Relaxed structures from a DFT study of the gas-phase oxidative addition Co(CO)3 + N2H4 → Co(NH2)2(CO)3

They can include metastable forms and fragments. Learned potentials proposed many of the starting structures.

A free molecule (3 C, 1 Co, 4 H, 2 N and 3 O atoms, doublet), relaxed in ωB97X-D3(BJ):
13
pbc="F F F"
Co -0.128 -0.278 0.117
C 1.335 -0.547 -1.18
O 2.13 -0.399 -1.969
C -1.249 -1.666 -0.352
O -1.989 -2.467 -0.658
C 0.601 -0.992 1.644
O 1.051 -1.344 2.625
N -1.317 0.851 -0.749
H -1.898 0.557 -1.525
H -0.877 1.732 -0.993
N 0.779 1.353 0.636
H 0.061 1.939 1.057
H 1.5 1.261 1.347

The reactants' complex (3 C, 1 Co, 4 H, 2 N and 3 O atoms, doublet), relaxed in ωB97X-D3(BJ):
13
pbc="F F F"
Co 0.197 0.286 -0.738
C 0.905 1.766 -1.495
O 1.395 2.633 -2.063
C 1.653 -0.828 -0.736
O 2.564 -1.519 -0.735
C -0.909 -0.708 -1.781
O -1.55 -1.33 -2.497
N -0.424 0.484 1.24
H 0.431 0.594 1.779
H -0.95 1.347 1.336
N -1.244 -0.579 1.735
H -0.986 -1.417 1.229
H -1.083 -0.729 2.727
